Relaxed crystal structures

CrSi23O48 (C2), relaxed in r2SCAN:
{"group": "C2", "cell": {"a": 17.114, "b": 9.841, "c": 10.859, "beta": 90.04}, "sites": [["Cr", "2a", 0, 0, 0], ["Si", "2a", 0, 0.4916, 0], ["Si", "2b", 0, 0.4922, 0.5], ["Si", "2b", 0, 0.9971, 0.5], ["Si", "4c", 0.1175, 0.8455, 0.8291], ["Si", "4c", 0.1168, 0.8485, 0.3322], ["Si", "4c", 0.1192, 0.3444, 0.8352], ["Si", "4c", 0.1193, 0.3479, 0.3356], ["Si", "4c", 0.1317, 0.5972, 0.1671], ["Si", "4c", 0.1331, 0.0964, 0.6666], ["Si", "4c", 0.1336, 0.5931, 0.6658], ["Si", "4c", 0.1374, 0.1004, 0.1685], ["Si", "4c", 0.247, 0.7462, 0.9984], ["Si", "4c", 0.2491, 0.7452, 0.4986], ["O", "4c", 0.0333, 0.8971, 0.8792], ["O", "4c", 0.0367, 0.9025, 0.3929], ["O", "4c", 0.0376, 0.3975, 0.3939], ["O", "4c", 0.0383, 0.3973, 0.8942], ["O", "4c", 0.0657, 0.5874, 0.0613], ["O", "4c", 0.0668, 0.0918, 0.5605], ["O", "4c", 0.0667, 0.5865, 0.5607], ["O", "4c", 0.0748, 0.1047, 0.0562], ["O", "4c", 0.1024, 0.7003, 0.2733], ["O", "4c", 0.105, 0.1957, 0.7766], ["O", "4c", 0.1058, 0.6954, 0.7733], ["O", "4c", 0.1075, 0.1984, 0.2779], ["O", "4c", 0.1471, 0.4502, 0.2278], ["O", "4c", 0.1468, 0.9494, 0.2242], ["O", "4c", 0.1478, 0.4453, 0.7263], ["O", "4c", 0.1483, 0.9464, 0.7221], ["O", "4c", 0.1796, 0.8429, 0.9417], ["O", "4c", 0.1822, 0.8399, 0.4394], ["O", "4c", 0.1851, 0.339, 0.9421], ["O", "4c", 0.1851, 0.3427, 0.4421], ["O", "4c", 0.2118, 0.6502, 0.1056], ["O", "4c", 0.2136, 0.1512, 0.6081], ["O", "4c", 0.2135, 0.6474, 0.6044], ["O", "4c", 0.2195, 0.153, 0.1127]]}

AgSi23O48 (P1), relaxed in r2SCAN:
{"group": "P1", "cell": {"a": 9.858, "b": 9.96, "c": 10.901, "alpha": 89.78, "beta": 89.92, "gamma": 120.53}, "sites": [["Ag", "1a", 0.2559, -0.0201, 0.0063], ["Si", "1a", 0.2284, 0.2353, 0.1726], ["Si", "1a", -0.0026, 0.2761, 0.3365], ["Si", "1a", 0.2688, -0.003, 0.5], ["Si", "1a", 0.2375, 0.2295, 0.6679], ["Si", "1a", 0.0008, 0.2604, 0.8304], ["Si", "1a", 0.2631, 0.4898, 0.0007], ["Si", "1a", 0.2395, 0.7171, 0.1729], ["Si", "1a", 0.0051, 0.7636, 0.3282], ["Si", "1a", 0.2691, 0.4971, 0.5049], ["Si", "1a", 0.2335, 0.7303, 0.6673], ["Si", "1a", -0.0003, 0.7646, 0.8188], ["Si", "1a", 0.7609, 0.0033, 0.0011], ["Si", "1a", 0.7385, 0.2473, 0.1634], ["Si", "1a", 0.4992, 0.2639, 0.3318], ["Si", "1a", 0.7609, 0.0037, 0.4998], ["Si", "1a", 0.7351, 0.2377, 0.6652], ["Si", "1a", 0.5124, 0.2785, 0.8344], ["Si", "1a", 0.7768, 0.5152, -0.0042], ["Si", "1a", 0.7371, 0.7381, 0.1663], ["Si", "1a", 0.5019, 0.7542, 0.3409], ["Si", "1a", 0.7641, 0.5022, 0.4963], ["Si", "1a", 0.7274, 0.735, 0.662], ["Si", "1a", 0.4945, 0.761, 0.8366], ["O", "1a", 0.0721, 0.224, 0.2287], ["O", "1a", 0.4304, 0.1302, 0.4372], ["O", "1a", 0.2921, 0.3565, 0.0583], ["O", "1a", 0.3626, 0.2906, 0.2766], ["O", "1a", 0.1355, 0.4326, 0.3992], ["O", "1a", 0.1662, 0.0568, 0.1309], ["O", "1a", 0.0747, 0.1999, 0.7274], ["O", "1a", 0.4664, 0.1799, 0.962], ["O", "1a", 0.2917, 0.3607, 0.5618], ["O", "1a", 0.3704, 0.2921, 0.7743], ["O", "1a", 0.134, 0.4205, 0.8924], ["O", "1a", 0.2108, 0.0725, 0.6036], ["O", "1a", 0.0804, 0.7118, 0.2177], ["O", "1a", 0.4384, 0.6257, 0.4494], ["O", "1a", 0.3409, 0.8521, 0.0706], ["O", "1a", 0.3525, 0.7621, 0.2908], ["O", "1a", 0.1378, 0.9207, 0.3933], ["O", "1a", 0.2005, 0.5539, 0.1114], ["O", "1a", 0.0614, 0.6901, 0.7166], ["O", "1a", 0.4253, 0.6273, 0.9422], ["O", "1a", 0.2966, 0.8661, 0.5638], ["O", "1a", 0.3567, 0.7855, 0.7802], ["O", "1a", 0.1461, 0.9387, 0.847], ["O", "1a", 0.2145, 0.573, 0.6102], ["O", "1a", 0.5737, 0.2133, 0.2221], ["O", "1a", 0.9216, 0.1406, 0.4398], ["O", "1a", 0.8021, 0.3827, 0.0589], ["O", "1a", 0.8658, 0.3051, 0.2745], ["O", "1a", 0.6321, 0.4254, 0.3908], ["O", "1a", 0.7128, 0.0884, 0.1035], ["O", "1a", 0.5751, 0.2085, 0.7296], ["O", "1a", 0.9234, 0.1298, 0.9364], ["O", "1a", 0.7915, 0.3724, 0.5617], ["O", "1a", 0.8714, 0.2917, 0.7674], ["O", "1a", 0.656, 0.4465, 0.8804], ["O", "1a", 0.6991, 0.0763, 0.6028], ["O", "1a", 0.5745, 0.7017, 0.2311], ["O", "1a", 0.9281, 0.6294, 0.4328], ["O", "1a", 0.7899, 0.8746, 0.0658], ["O", "1a", 0.8713, 0.7918, 0.2702], ["O", "1a", 0.6305, 0.9225, 0.3931], ["O", "1a", 0.7094, 0.5823, 0.0988], ["O", "1a", 0.5673, 0.7074, 0.7261], ["O", "1a", 0.9431, 0.6554, 0.9413], ["O", "1a", 0.7916, 0.8745, 0.5621], ["O", "1a", 0.8575, 0.7835, 0.7682], ["O", "1a", 0.6274, 0.9227, 0.8963], ["O", "1a", 0.7027, 0.5796, 0.5961]]}

NbSi23O48 (P1), relaxed in r2SCAN:
{"group": "P1", "cell": {"a": 9.888, "b": 9.979, "c": 10.986, "alpha": 90.15, "beta": 89.58, "gamma": 119.67}, "sites": [["Nb", "1a", 0.2684, -0.0055, -0.0057], ["Si", "1a", 0.2289, 0.2348, 0.1751], ["Si", "1a", -0.011, 0.2628, 0.3383], ["Si", "1a", 0.2622, -0.0052, 0.4984], ["Si", "1a", 0.273, 0.2398, 0.6667], ["Si", "1a", 0.0301, 0.2588, 0.8294], ["Si", "1a", 0.2537, 0.4915, 0.0077], ["Si", "1a", 0.237, 0.7296, 0.1775], ["Si", "1a", -0.0023, 0.7701, 0.3267], ["Si", "1a", 0.2569, 0.4928, 0.5041], ["Si", "1a", 0.2273, 0.7333, 0.6673], ["Si", "1a", -0.0206, 0.7536, 0.8242], ["Si", "1a", 0.7554, 0, -0.0101], ["Si", "1a", 0.7345, 0.2414, 0.1638], ["Si", "1a", 0.495, 0.2559, 0.3318], ["Si", "1a", 0.7489, -0.0011, 0.502], ["Si", "1a", 0.7892, 0.2601, 0.6575], ["Si", "1a", 0.5448, 0.2776, 0.8237], ["Si", "1a", 0.7571, 0.5068, 0.0063], ["Si", "1a", 0.7366, 0.751, 0.1681], ["Si", "1a", 0.4895, 0.7516, 0.3434], ["Si", "1a", 0.7633, 0.5017, 0.4923], ["Si", "1a", 0.7155, 0.7278, 0.661], ["Si", "1a", 0.4822, 0.7509, 0.8343], ["O", "1a", 0.0705, 0.2145, 0.2334], ["O", "1a", 0.4219, 0.122, 0.4341], ["O", "1a", 0.2872, 0.3627, 0.0673], ["O", "1a", 0.3626, 0.2889, 0.2776], ["O", "1a", 0.1188, 0.4176, 0.4045], ["O", "1a", 0.1884, 0.0685, 0.1207], ["O", "1a", 0.1631, 0.2223, 0.7814], ["O", "1a", 0.4411, 0.1143, 0.8905], ["O", "1a", 0.2794, 0.3611, 0.5682], ["O", "1a", 0.447, 0.2991, 0.7164], ["O", "1a", 0.1115, 0.4126, 0.9122], ["O", "1a", 0.2071, 0.0746, 0.6008], ["O", "1a", 0.0738, 0.719, 0.2172], ["O", "1a", 0.4224, 0.6116, 0.4407], ["O", "1a", 0.3322, 0.8721, 0.085], ["O", "1a", 0.3419, 0.764, 0.2974], ["O", "1a", 0.1297, 0.9201, 0.3955], ["O", "1a", 0.2034, 0.5699, 0.1146], ["O", "1a", 0.0604, 0.7006, 0.72], ["O", "1a", 0.4085, 0.6171, 0.9369], ["O", "1a", 0.2917, 0.868, 0.5655], ["O", "1a", 0.3483, 0.7823, 0.7799], ["O", "1a", 0.1037, 0.919, 0.879], ["O", "1a", 0.2096, 0.58, 0.6048], ["O", "1a", 0.5673, 0.2029, 0.2209], ["O", "1a", 0.9081, 0.1242, 0.4362], ["O", "1a", 0.794, 0.383, 0.0694], ["O", "1a", 0.8575, 0.2895, 0.2742], ["O", "1a", 0.6286, 0.4114, 0.3931], ["O", "1a", 0.713, 0.0922, 0.0904], ["O", "1a", 0.6941, 0.2737, 0.7703], ["O", "1a", 0.9061, 0.1171, 0.9115], ["O", "1a", 0.8121, 0.3862, 0.5561], ["O", "1a", 0.9532, 0.2892, 0.7109], ["O", "1a", 0.6085, 0.4216, 0.9168], ["O", "1a", 0.6985, 0.0887, 0.5993], ["O", "1a", 0.5741, 0.7179, 0.2303], ["O", "1a", 0.9171, 0.6322, 0.4246], ["O", "1a", 0.7899, 0.8793, 0.0621], ["O", "1a", 0.87, 0.8088, 0.2712], ["O", "1a", 0.6112, 0.9135, 0.4046], ["O", "1a", 0.7121, 0.5925, 0.1099], ["O", "1a", 0.553, 0.6956, 0.7234], ["O", "1a", 0.9113, 0.6255, 0.9313], ["O", "1a", 0.7786, 0.8721, 0.5684], ["O", "1a", 0.8398, 0.7719, 0.7685], ["O", "1a", 0.6139, 0.9076, 0.8962], ["O", "1a", 0.6994, 0.5789, 0.5902]]}

CuSi23O48 (C2), relaxed in r2SCAN:
{"group": "C2", "cell": {"a": 17.057, "b": 9.854, "c": 10.849, "beta": 90.31}, "sites": [["Cu", "2a", 0, 0, 0], ["Si", "2a", 0, 0.4942, 0], ["Si", "2b", 0, 0.4934, 0.5], ["Si", "2b", 0, 0.999, 0.5], ["Si", "4c", 0.116, 0.8481, 0.8289], ["Si", "4c", 0.117, 0.8516, 0.3319], ["Si", "4c", 0.1178, 0.3493, 0.3344], ["Si", "4c", 0.1193, 0.3476, 0.8354], ["Si", "4c", 0.1321, 0.5997, 0.1675], ["Si", "4c", 0.1335, 0.0992, 0.6673], ["Si", "4c", 0.1341, 0.5955, 0.6651], ["Si", "4c", 0.1375, 0.1029, 0.1666], ["Si", "4c", 0.2461, 0.7489, 0.9988], ["Si", "4c", 0.2496, 0.7471, 0.4983], ["O", "4c", 0.0294, 0.8965, 0.8729], ["O", "4c", 0.0359, 0.399, 0.3923], ["O", "4c", 0.0366, 0.9045, 0.3929], ["O", "4c", 0.0382, 0.4003, 0.894], ["O", "4c", 0.066, 0.59, 0.0611], ["O", "4c", 0.0672, 0.0936, 0.5603], ["O", "4c", 0.0677, 0.5879, 0.5586], ["O", "4c", 0.0801, 0.1081, 0.0462], ["O", "4c", 0.1031, 0.7033, 0.2731], ["O", "4c", 0.1052, 0.1998, 0.7757], ["O", "4c", 0.1053, 0.2012, 0.2742], ["O", "4c", 0.1055, 0.6985, 0.7715], ["O", "4c", 0.147, 0.4528, 0.2287], ["O", "4c", 0.1466, 0.9529, 0.2241], ["O", "4c", 0.1483, 0.4488, 0.727], ["O", "4c", 0.1486, 0.9498, 0.724], ["O", "4c", 0.1769, 0.8439, 0.9437], ["O", "4c", 0.1832, 0.3423, 0.4424], ["O", "4c", 0.1828, 0.8434, 0.4396], ["O", "4c", 0.1858, 0.3426, 0.9426], ["O", "4c", 0.2127, 0.6515, 0.1061], ["O", "4c", 0.2145, 0.1528, 0.6091], ["O", "4c", 0.2143, 0.65, 0.6046], ["O", "4c", 0.2205, 0.1577, 0.1142]]}

CuSi23O48 (C2), relaxed in r2SCAN0:
{"group": "C2", "cell": {"a": 16.999, "b": 9.838, "c": 10.812, "beta": 90.33}, "sites": [["Cu", "2a", 0, 0, 0], ["Si", "2a", 0, 0.4948, 0], ["Si", "2b", 0, 0.4932, 0.5], ["Si", "2b", 0, 0.9989, 0.5], ["Si", "4c", 0.1157, 0.8491, 0.8296], ["Si", "4c", 0.1173, 0.8527, 0.3317], ["Si", "4c", 0.1179, 0.3502, 0.3342], ["Si", "4c", 0.1197, 0.3494, 0.8353], ["Si", "4c", 0.1319, 0.6006, 0.1677], ["Si", "4c", 0.1331, 0.1004, 0.6677], ["Si", "4c", 0.1338, 0.5972, 0.6652], ["Si", "4c", 0.1373, 0.1039, 0.1663], ["Si", "4c", 0.246, 0.7488, 0.9989], ["Si", "4c", 0.2498, 0.7472, 0.498], ["O", "4c", 0.029, 0.8954, 0.8752], ["O", "4c", 0.0365, 0.3994, 0.3931], ["O", "4c", 0.0374, 0.9049, 0.3939], ["O", "4c", 0.039, 0.4014, 0.8951], ["O", "4c", 0.0656, 0.5897, 0.0622], ["O", "4c", 0.0667, 0.0929, 0.5614], ["O", "4c", 0.0673, 0.587, 0.5593], ["O", "4c", 0.0792, 0.1071, 0.0462], ["O", "4c", 0.1036, 0.7055, 0.272], ["O", "4c", 0.1052, 0.203, 0.7743], ["O", "4c", 0.1054, 0.2035, 0.2724], ["O", "4c", 0.1053, 0.7014, 0.7698], ["O", "4c", 0.1458, 0.9551, 0.2246], ["O", "4c", 0.1466, 0.4549, 0.23], ["O", "4c", 0.1483, 0.452, 0.7286], ["O", "4c", 0.1476, 0.9528, 0.7267], ["O", "4c", 0.1769, 0.8429, 0.9437], ["O", "4c", 0.1833, 0.3414, 0.4416], ["O", "4c", 0.1836, 0.8433, 0.438], ["O", "4c", 0.1862, 0.342, 0.9417], ["O", "4c", 0.2121, 0.6516, 0.1053], ["O", "4c", 0.2134, 0.6512, 0.6036], ["O", "4c", 0.2137, 0.1529, 0.6083], ["O", "4c", 0.2197, 0.1584, 0.1132]]}

VSi23O48 (C2), relaxed in r2SCAN:
{"group": "C2", "cell": {"a": 17.213, "b": 9.842, "c": 10.849, "beta": 90.06}, "sites": [["V", "2a", 0, 0, 0], ["Si", "2a", 0, 0.485, 0], ["Si", "2b", 0, 0.4859, 0.5], ["Si", "2b", 0, 0.9922, 0.5], ["Si", "4c", 0.1167, 0.8438, 0.332], ["Si", "4c", 0.1194, 0.3381, 0.8356], ["Si", "4c", 0.119, 0.8411, 0.8281], ["Si", "4c", 0.1201, 0.3429, 0.3356], ["Si", "4c", 0.131, 0.5925, 0.1668], ["Si", "4c", 0.1333, 0.0909, 0.6657], ["Si", "4c", 0.1331, 0.5874, 0.6663], ["Si", "4c", 0.1388, 0.0958, 0.1679], ["Si", "4c", 0.2467, 0.7408, 0.998], ["Si", "4c", 0.2485, 0.7399, 0.4988], ["O", "4c", 0.0372, 0.8969, 0.8796], ["O", "4c", 0.0371, 0.8977, 0.3933], ["O", "4c", 0.0388, 0.3905, 0.8949], ["O", "4c", 0.039, 0.3911, 0.3954], ["O", "4c", 0.065, 0.5812, 0.0618], ["O", "4c", 0.0656, 0.5803, 0.5627], ["O", "4c", 0.0665, 0.0866, 0.5607], ["O", "4c", 0.0777, 0.1018, 0.0536], ["O", "4c", 0.1018, 0.6958, 0.2729], ["O", "4c", 0.1054, 0.1895, 0.7764], ["O", "4c", 0.1065, 0.6904, 0.774], ["O", "4c", 0.1084, 0.1939, 0.277], ["O", "4c", 0.1463, 0.9444, 0.2236], ["O", "4c", 0.147, 0.4459, 0.228], ["O", "4c", 0.1475, 0.4397, 0.727], ["O", "4c", 0.1495, 0.9406, 0.7197], ["O", "4c", 0.1812, 0.8395, 0.9402], ["O", "4c", 0.1822, 0.8346, 0.4384], ["O", "4c", 0.185, 0.332, 0.9423], ["O", "4c", 0.1865, 0.3375, 0.4407], ["O", "4c", 0.2104, 0.6461, 0.105], ["O", "4c", 0.2122, 0.6413, 0.6032], ["O", "4c", 0.2131, 0.1466, 0.6072], ["O", "4c", 0.2211, 0.1463, 0.1133]]}

FeSi23O48 (C2), relaxed in r2SCAN:
{"group": "C2", "cell": {"a": 17.127, "b": 9.833, "c": 10.886, "beta": 90.11}, "sites": [["Fe", "2a", 0, 0, 0], ["Si", "2a", 0, 0.4899, 0], ["Si", "2b", 0, 0.4872, 0.5], ["Si", "2b", 0, 0.9973, 0.5], ["Si", "4c", 0.1166, 0.8491, 0.8262], ["Si", "4c", 0.1184, 0.3447, 0.3329], ["Si", "4c", 0.118, 0.8469, 0.3363], ["Si", "4c", 0.1208, 0.3429, 0.8377], ["Si", "4c", 0.1308, 0.5969, 0.1678], ["Si", "4c", 0.1326, 0.5926, 0.6674], ["Si", "4c", 0.1343, 0.0965, 0.6656], ["Si", "4c", 0.1421, 0.0943, 0.17], ["Si", "4c", 0.2445, 0.7447, 0.9964], ["Si", "4c", 0.2489, 0.7425, 0.5028], ["O", "4c", 0.0326, 0.9087, 0.8692], ["O", "4c", 0.0371, 0.3927, 0.3934], ["O", "4c", 0.0375, 0.9029, 0.3938], ["O", "4c", 0.0398, 0.3936, 0.8975], ["O", "4c", 0.0638, 0.5872, 0.0639], ["O", "4c", 0.0666, 0.0917, 0.5616], ["O", "4c", 0.067, 0.5812, 0.5608], ["O", "4c", 0.0838, 0.0837, 0.0528], ["O", "4c", 0.103, 0.6988, 0.7706], ["O", "4c", 0.1031, 0.6999, 0.2748], ["O", "4c", 0.1064, 0.1966, 0.2717], ["O", "4c", 0.1073, 0.1956, 0.7762], ["O", "4c", 0.146, 0.4493, 0.2273], ["O", "4c", 0.148, 0.4471, 0.7312], ["O", "4c", 0.1516, 0.9468, 0.7203], ["O", "4c", 0.153, 0.9472, 0.2321], ["O", "4c", 0.1767, 0.8415, 0.9414], ["O", "4c", 0.181, 0.8367, 0.4463], ["O", "4c", 0.1846, 0.3385, 0.4383], ["O", "4c", 0.1864, 0.336, 0.945], ["O", "4c", 0.2104, 0.6488, 0.1042], ["O", "4c", 0.2142, 0.151, 0.6055], ["O", "4c", 0.2135, 0.644, 0.6077], ["O", "4c", 0.2236, 0.152, 0.1163]]}
